Relaxed structures from a DFT study of a regular Si-N bond near the interface of Si3N4 on the polar faces of GaN

They can include metastable forms and reference structures, such as a clean host or a free molecule. Learned potentials proposed many of the starting structures, and made any amorphous part.

A reaction's end (FGa75H22N146Si50), relaxed in HSE06:
294
Lattice="11.4786 0 0 -0.4415 11.4701 0 -0.2932 -0.2245 23.9293" pbc="T T T"
H 7.256 10.294 0.022
N 10.167 1.234 0.443
N 0.039 6.631 0.536
N 9.191 4.404 0.681
N 6.999 1.964 0.818
N 3.844 2.719 0.833
N 0.772 3.573 0.828
N 6.137 4.98 0.768
N 10.544 9.638 0.789
N 4.308 11.084 0.775
N 1.691 0.436 0.859
N 3.067 5.792 0.875
N 8.314 7.357 0.93
N 5.278 8.073 0.932
N 2.17 8.856 0.851
N 7.425 10.403 1.009
Ga 8.745 2.499 1.25
Ga 10.14 7.842 1.348
Ga 9.237 10.975 1.317
Ga 6.534 0.267 1.446
Ga 3.383 0.901 1.448
Ga 0.408 1.684 1.355
Ga 5.698 3.172 1.408
Ga 10.955 4.877 1.409
Ga 1.765 7.046 1.401
Ga 0.847 10.185 1.389
Ga 2.585 4.075 1.459
Ga 7.856 5.561 1.457
Ga 4.787 6.265 1.462
Ga 3.925 9.334 1.498
Ga 7.01 8.617 1.563
N 0.36 1.746 3.335
N 8.802 2.506 3.27
N 10.972 4.834 3.333
N 10.113 7.846 3.313
N 9.225 10.939 3.299
N 6.537 0.193 3.401
N 3.481 0.951 3.402
N 5.658 3.261 3.37
N 2.576 4.011 3.396
N 7.88 5.55 3.38
N 4.816 6.31 3.409
N 1.698 7.084 3.365
N 3.914 9.365 3.42
N 0.819 10.123 3.365
N 7.01 8.612 3.469
Ga 1.687 0.453 3.982
Ga 10.097 1.238 3.991
Ga 7.017 1.994 3.954
Ga 3.906 2.736 4.026
Ga 0.807 3.512 3.994
Ga 9.216 4.267 3.981
Ga 6.113 5.023 4.03
Ga 3.027 5.804 4.006
Ga -0.054 6.599 4.022
Ga 8.357 7.335 4.019
Ga 2.127 8.866 4.028
Ga 10.535 9.648 3.977
Ga 7.461 10.428 4.009
Ga 5.236 8.088 4.065
Ga 4.348 11.159 4.058
N 7.01 1.986 5.928
N 0.814 3.512 5.95
N 9.219 4.274 5.932
N 10.531 9.647 5.937
N 1.691 0.457 5.957
N 10.096 1.223 5.955
N 3.904 2.744 5.975
N 6.12 5.031 5.967
N 3.024 5.804 5.959
N -0.063 6.582 5.965
N 8.347 7.343 5.96
N 5.23 8.094 5.996
N 2.133 8.874 5.973
N 7.457 10.414 5.961
N 4.346 11.159 6
Ga 6.563 0.208 6.599
Ga 3.449 0.965 6.621
Ga 0.383 1.731 6.62
Ga 8.765 2.492 6.584
Ga 5.676 3.241 6.593
Ga 2.579 4.02 6.605
Ga 10.983 4.787 6.592
Ga 7.89 5.552 6.567
Ga 4.789 6.299 6.606
Ga 1.713 7.086 6.6
Ga 10.106 7.878 6.604
Ga 7.008 8.625 6.58
Ga 3.898 9.371 6.615
Ga 0.811 10.152 6.62
Ga 9.219 10.911 6.611
N 8.76 2.496 8.537
N 5.668 3.235 8.543
N 10.994 4.789 8.543
N 7.882 5.564 8.503
N 4.79 6.287 8.55
N 1.718 7.087 8.539
N 6.998 8.626 8.523
N 6.55 0.193 8.561
N 3.448 0.965 8.575
N 0.391 1.728 8.593
N 2.579 4.017 8.56
N 10.111 7.903 8.552
N 3.894 9.355 8.553
N 0.818 10.147 8.59
N 9.216 10.908 8.571
Ga 9.207 4.299 9.129
Ga -0.053 6.599 9.141
Ga 8.336 7.353 9.123
Ga 5.236 8.081 9.143
Ga 10.088 1.227 9.193
Ga 6.995 1.978 9.188
Ga 3.899 2.748 9.218
Ga 0.835 3.513 9.242
Ga 6.13 5.015 9.159
Ga 3.015 5.799 9.203
Ga 2.135 8.859 9.223
Ga 7.445 10.397 9.19
Ga 4.321 11.14 9.177
Ga 1.708 0.441 9.28
Ga 10.548 9.678 9.285
N 8.344 7.374 11.036
N 10.064 1.241 11.133
N 9.2 4.337 11.052
N 6.143 4.98 11.109
N 3.006 5.801 11.147
N -0.06 6.632 11.059
N 5.246 8.043 11.079
N 4.281 11.088 11.113
N 6.994 1.96 11.155
N 3.897 2.755 11.172
N 0.83 3.527 11.236
N 2.146 8.831 11.179
N 7.43 10.392 11.159
N 1.718 0.424 11.258
N 10.554 9.74 11.317
Ga 6.477 0.156 11.717
Ga 8.775 2.562 11.697
Ga 10.962 4.865 11.653
Ga 7.873 5.62 11.715
Ga 4.799 6.247 11.709
Ga 10.09 7.894 11.732
Ga 6.998 8.583 11.705
Ga 3.931 9.277 11.75
Ga 0.354 1.71 11.844
Ga 5.667 3.214 11.777
Ga 1.674 7.05 11.818
Ga 3.49 0.959 11.86
Ga 2.606 4.051 11.925
Ga 9.128 10.999 11.865
Ga 0.929 10.102 12.007
H 3.737 1.107 13.443
H 0.215 1.517 13.388
N 8.948 2.946 13.547
N 6.109 0.011 13.55
N 10.797 5.193 13.585
N 8.085 5.767 13.629
N 5.016 6.088 13.603
N 9.991 7.81 13.627
N 6.979 8.268 13.593
N 1.394 7.128 13.739
N 4.055 8.669 13.741
N 2.948 4.275 13.802
N 9.027 -0.004 13.937
N 5.576 3.124 13.873
H -0.016 4.531 14.009
N 1.565 9.81 13.958
H 6.545 3.379 14.093
Si 9.156 4.567 14.077
Si 8.397 7.407 14.149
H 4.262 9.601 14.128
Si 5.492 7.598 14.194
Si -0.225 6.831 14.263
Si 4.55 4.639 14.363
H 0.458 2.654 14.464
Si 2.379 8.332 14.482
H 9.324 10.972 14.487
Si 5.611 1.334 14.587
Si 6.962 11.178 14.621
Si 8.843 1.713 14.712
N 0.557 3.397 15.158
N 7.264 1.371 15.286
Si 2.178 3.909 15.276
Si 0.899 10.594 15.253
N 1.528 0.8 15.51
N 9.206 4.318 15.742
N 10.676 10.647 15.672
N 3.369 2.737 15.845
N 4.662 0.463 15.901
N 10.107 1.833 15.904
N 5.69 7.642 15.904
N 8.463 7.85 15.853
N 6.587 10.169 15.922
N -0.398 6.778 16.009
N 4.699 4.827 16.092
Si 10.616 3.457 16.17
N 2.803 8.036 16.169
Si -0.093 0.802 16.28
Si 3.027 1.176 16.28
H 9.042 5.102 16.357
N 1.947 5.249 16.411
Si 7.034 8.582 16.434
Si 9.799 7.575 16.895
Si 4.375 7.921 16.901
N 1.286 10.02 16.891
Si 5.272 10.861 16.915
Si 4.534 3.334 16.983
H 6.413 2.041 17.061
Si 3.442 5.387 17.214
Si 0.486 5.749 17.152
Si -0.365 10.194 17.293
N 4.244 9.574 17.517
N 11.064 4.211 17.61
Si 2.51 9.158 17.594
N 5.688 2.346 17.714
H 6.799 6.046 17.844
N 2.599 1.35 17.927
N 10.292 8.913 17.927
N -0.142 0.31 17.999
N 9.39 6.426 18.086
N 4.064 6.695 18.103
N 7.084 8.765 18.148
N 6.847 0.115 18.167
N 3.503 3.991 18.204
H 2.057 0.607 18.339
N 0.582 6.757 18.574
H 8.74 2.138 18.677
Si 7.921 5.987 18.797
Si 2.676 2.722 18.943
Si 7.368 10.357 18.873
Si 10.059 3.889 19.046
Si 5.905 1.27 19.146
N 9.652 2.206 19.117
N 8.352 4.422 19.335
N 2.108 8.841 19.326
Si 10.368 0.683 19.415
Si 10.557 6.513 19.372
N 8.977 10.674 19.492
Si 10.101 9.297 19.627
Si 6.498 8.121 19.711
Si 4.266 6.279 19.832
N 4.982 -0.065 19.946
Si 1.591 7.259 19.921
N 1.294 3.026 19.958
N 3.803 2.292 20.141
N 10.926 4.977 20.072
N 5.423 4.903 20.183
N 2.537 5.838 20.211
N 7.489 6.853 20.248
N 9.876 7.777 20.306
N 4.892 7.931 20.257
N 6.643 9.75 20.311
N 6.391 2.476 20.356
Si 7.112 4.035 20.435
N 2.138 0.317 20.499
Si 1.126 4.659 20.594
N -0.028 9.887 20.572
Si 1.718 10.06 20.565
Si 3.774 0.719 20.803
Si 4.893 3.364 20.758
Si 4.784 9.736 20.795
Si 1.135 1.601 21.046
N 10.994 0.933 21.135
H -0.385 10.697 21.091
N 0.665 7.354 21.513
Si 8.683 7.371 21.465
H 0.12 8.213 21.461
N 3.145 9.909 21.65
Si 7.262 10.089 21.91
N 8.376 0.276 22.151
N 7.384 4.265 22.172
N 0.783 4.833 22.314
N 8.197 8.739 22.324
N 4.529 3.638 22.421
N 9.544 6.024 22.36
N 5.535 10.149 22.394
H 7.574 0.82 22.483
N 4.08 0.935 22.478
Si 9.815 1.253 22.499
N 1.683 2.303 22.532
N 10.136 3.029 22.524
H 5.606 6.117 22.557
Si -0.169 6.235 22.626
Si 8.981 4.388 22.832
F 3.314 6.841 22.771
Si 5.817 4.716 22.937
Si 3.437 2.404 23.038
Si 0.388 3.353 23.032
Si 4.057 10.823 22.95
H 3.019 6.165 23.466
H 10.179 9.397 23.699
H 7.966 7.29 23.85
H 4.966 7.852 23.841
H 1.957 8.594 23.762

A reaction's end (FGa75H22N146Si50), relaxed in HSE06:
294
Lattice="11.4786 0 0 -0.4415 11.4701 0 -0.2932 -0.2245 23.9293" pbc="T T T"
H 7.317 10.361 0.041
N 0.062 6.646 0.543
N 10.164 1.277 0.566
N 9.21 4.458 0.696
N 7.032 2.005 0.847
N 0.761 3.564 0.826
N 6.208 5.05 0.79
N 2.195 8.898 0.846
N 10.576 9.694 0.805
N 4.339 11.106 0.807
N 1.733 0.526 0.874
N 3.999 2.75 0.944
N 3.096 5.805 0.874
N 8.353 7.418 0.94
N 5.296 8.11 0.919
N 7.449 10.439 1.036
Ga 8.794 2.515 1.266
Ga 2.608 4.1 1.416
Ga 10.981 4.908 1.432
Ga 4.792 6.292 1.428
Ga 1.814 7.057 1.361
Ga 10.182 7.89 1.356
Ga 0.88 10.242 1.394
Ga 9.256 11.03 1.363
Ga 6.569 0.308 1.478
Ga 3.443 0.941 1.496
Ga 0.375 1.715 1.463
Ga 5.819 3.254 1.518
Ga 7.911 5.628 1.493
Ga 3.949 9.36 1.521
Ga 7.032 8.655 1.576
N 8.824 2.537 3.31
N 10.144 7.879 3.322
N 9.245 10.96 3.343
N 6.563 0.225 3.43
N 3.507 0.973 3.435
N 0.386 1.763 3.407
N 5.708 3.303 3.443
N 2.595 4.02 3.383
N 10.998 4.856 3.352
N 7.916 5.589 3.409
N 4.845 6.34 3.398
N 1.72 7.115 3.351
N 3.937 9.389 3.435
N 0.848 10.164 3.365
N 7.03 8.639 3.481
Ga 1.718 0.477 4.026
Ga 10.108 1.262 4.029
Ga 7.055 2.018 4.002
Ga 3.931 2.77 4.037
Ga 0.838 3.542 4.017
Ga 9.241 4.293 4.006
Ga 3.05 5.823 3.974
Ga -0.023 6.627 4.023
Ga 8.389 7.373 4.035
Ga 2.146 8.886 4.028
Ga 10.563 9.677 3.992
Ga 7.482 10.449 4.033
Ga 6.144 5.077 4.058
Ga 5.257 8.106 4.072
Ga 4.376 11.181 4.081
N 3.042 5.819 5.945
N 1.713 0.473 5.987
N 10.113 1.24 5.988
N 7.03 2.001 5.965
N 3.922 2.763 5.988
N 0.834 3.531 5.969
N 9.237 4.294 5.956
N 6.14 5.058 5.99
N -0.045 6.6 5.969
N 8.368 7.367 5.974
N 5.247 8.112 6.004
N 2.149 8.891 5.976
N 10.555 9.665 5.951
N 7.473 10.429 5.982
N 4.365 11.176 6.019
Ga 6.58 0.221 6.621
Ga 3.471 0.985 6.637
Ga 0.401 1.75 6.638
Ga 8.784 2.511 6.609
Ga 5.693 3.263 6.603
Ga 2.599 4.042 6.612
Ga 11.002 4.807 6.603
Ga 7.91 5.575 6.581
Ga 4.799 6.317 6.611
Ga 1.733 7.098 6.596
Ga 10.127 7.896 6.613
Ga 7.023 8.64 6.592
Ga 3.913 9.385 6.621
Ga 0.831 10.165 6.637
Ga 9.237 10.924 6.626
N 7.893 5.576 8.514
N 1.729 7.093 8.538
N 7.007 8.633 8.533
N 6.559 0.199 8.577
N 3.461 0.975 8.589
N 0.403 1.736 8.608
N 8.77 2.505 8.556
N 5.678 3.245 8.552
N 2.591 4.026 8.567
N 11.007 4.798 8.552
N 4.798 6.295 8.555
N 10.122 7.912 8.561
N 3.905 9.362 8.558
N 0.83 10.155 8.604
N 9.226 10.913 8.584
Ga 9.218 4.309 9.132
Ga -0.042 6.608 9.144
Ga 8.347 7.363 9.13
Ga 5.244 8.086 9.149
Ga 10.099 1.232 9.2
Ga 6.999 1.984 9.196
Ga 3.911 2.759 9.226
Ga 0.847 3.522 9.247
Ga 6.139 5.024 9.162
Ga 3.024 5.806 9.206
Ga 2.147 8.862 9.223
Ga 7.454 10.401 9.199
Ga 4.329 11.145 9.186
Ga 1.721 0.45 9.289
Ga 10.559 9.685 9.295
N 8.347 7.377 11.043
N 10.066 1.239 11.138
N 9.203 4.339 11.051
N 6.147 4.978 11.111
N -0.059 6.632 11.061
N 5.247 8.038 11.084
N 4.28 11.084 11.12
N 6.989 1.954 11.16
N 3.902 2.756 11.179
N 0.834 3.526 11.241
N 3.009 5.798 11.15
N 2.151 8.824 11.174
N 7.429 10.388 11.164
N 1.726 0.426 11.27
N 10.559 9.741 11.324
Ga 10.963 4.863 11.65
Ga 6.477 0.15 11.723
Ga 8.771 2.561 11.681
Ga 7.875 5.619 11.713
Ga 4.802 6.239 11.71
Ga 10.092 7.895 11.736
Ga 6.997 8.581 11.71
Ga 0.355 1.709 11.844
Ga 5.672 3.214 11.785
Ga 1.676 7.046 11.813
Ga 3.932 9.271 11.753
Ga 3.498 0.96 11.865
Ga 2.609 4.049 11.928
Ga 9.125 10.996 11.867
Ga 0.938 10.097 11.999
H 0.204 1.511 13.386
H 3.774 1.122 13.453
N 8.903 2.942 13.528
N 6.085 -0.021 13.553
N 10.783 5.177 13.579
N 8.074 5.759 13.628
N 5.016 6.064 13.605
N 9.983 7.796 13.629
N 6.968 8.257 13.596
N 1.387 7.109 13.732
N 4.055 8.64 13.738
N 2.952 4.255 13.804
N 8.995 -0.025 13.918
N 5.57 3.11 13.881
N 1.607 9.791 13.928
H -0.027 4.517 14.001
H 6.54 3.353 14.107
Si 9.138 4.552 14.068
Si 8.386 7.396 14.144
H 4.259 9.573 14.125
Si 5.483 7.575 14.19
Si -0.232 6.811 14.251
H 0.462 2.651 14.422
Si 4.55 4.62 14.371
Si 2.383 8.304 14.473
H 9.306 10.958 14.455
Si 5.577 1.309 14.577
Si 6.937 11.152 14.625
Si 8.808 1.696 14.675
N 0.558 3.378 15.133
Si 0.933 10.572 15.212
N 7.241 1.349 15.281
Si 2.174 3.891 15.269
N 1.541 0.779 15.476
N 10.697 10.601 15.56
N 9.194 4.289 15.732
N 10.109 1.811 15.809
N 8.439 7.827 15.849
N 4.632 0.442 15.902
N 3.352 2.721 15.859
N 5.659 7.614 15.899
N 6.563 10.145 15.931
N -0.402 6.752 15.992
Si 10.613 3.426 16.135
N 4.685 4.808 16.108
Si -0.104 0.766 16.159
N 2.782 8.011 16.167
Si 3.008 1.161 16.296
H 9.051 5.08 16.345
N 1.943 5.234 16.393
Si 7 8.548 16.431
Si 9.792 7.546 16.863
Si 4.351 7.902 16.905
N 1.278 10.01 16.867
Si 5.23 10.839 16.911
Si 4.506 3.319 16.998
H 6.363 2.009 17.069
Si 0.485 5.724 17.133
Si 3.422 5.368 17.219
Si -0.391 10.166 17.199
N 4.208 9.552 17.523
N 11.07 4.192 17.571
Si 2.48 9.135 17.594
N 5.652 2.328 17.73
H 6.787 6.051 17.82
N -0.199 0.287 17.855
N 10.304 8.879 17.866
N 2.567 1.333 17.953
N 9.388 6.404 18.06
N 4.027 6.68 18.114
N 6.992 8.709 18.143
N 6.767 0.085 18.168
N 3.463 3.973 18.22
H 1.994 0.594 18.326
H 8.601 2.247 18.295
N 0.591 6.71 18.574
N 9.491 2.212 18.777
Si 7.907 6.006 18.771
Si 7.28 10.304 18.833
Si 2.684 2.692 18.995
Si 9.999 3.87 18.953
Si 10.161 0.673 19.116
Si 5.869 1.264 19.17
N 8.336 4.445 19.306
N 2.084 8.819 19.34
N 8.897 10.608 19.312
Si 10.553 6.466 19.351
Si 10.076 9.273 19.553
Si 6.459 8.096 19.733
Si 4.25 6.252 19.835
Si 1.583 7.224 19.929
N 4.939 -0.064 19.997
N 10.901 4.908 20.03
N 1.322 2.965 20.073
N 3.849 2.285 20.164
N 5.416 4.904 20.158
N 7.492 6.855 20.234
N 6.44 2.483 20.344
N 2.532 5.814 20.285
N 9.893 7.752 20.269
N 4.859 7.903 20.297
N 6.612 9.734 20.316
Si 7.129 4.061 20.423
N -0.072 9.884 20.522
N 2.086 0.314 20.573
Si 1.076 4.603 20.632
Si 1.683 10.043 20.579
N 10.738 0.937 20.704
Si 4.958 3.358 20.757
Si 4.772 9.74 20.818
Si 3.729 0.732 20.864
Si 0.853 1.472 20.891
H -0.47 10.723 20.945
Si 8.703 7.361 21.445
N 0.681 7.306 21.538
H 0.091 8.136 21.481
N 3.126 9.908 21.689
Si 7.291 10.078 21.908
N 7.391 4.408 22.136
N 8.496 0.2 22.216
N 0.685 4.708 22.328
N 8.208 8.715 22.303
Si 9.98 1.253 22.379
N 4.821 3.622 22.449
N 9.562 6.046 22.36
N 5.547 10.135 22.413
N 4.095 0.93 22.534
N 9.93 3.056 22.486
N 0.445 1.604 22.611
F 2.446 2.929 22.641
H 5.512 6.194 22.594
H 7.765 0.744 22.685
Si -0.165 6.188 22.655
Si 8.938 4.439 22.837
Si 5.909 4.82 22.962
Si 4.085 10.812 22.987
Si 0.107 3.267 23.058
Si 3.878 2.461 23.188
H 1.032 1.047 23.291
H 10.195 9.457 23.716
H 5.043 7.945 23.831
H 1.971 8.677 23.756
H 8.008 7.351 23.858
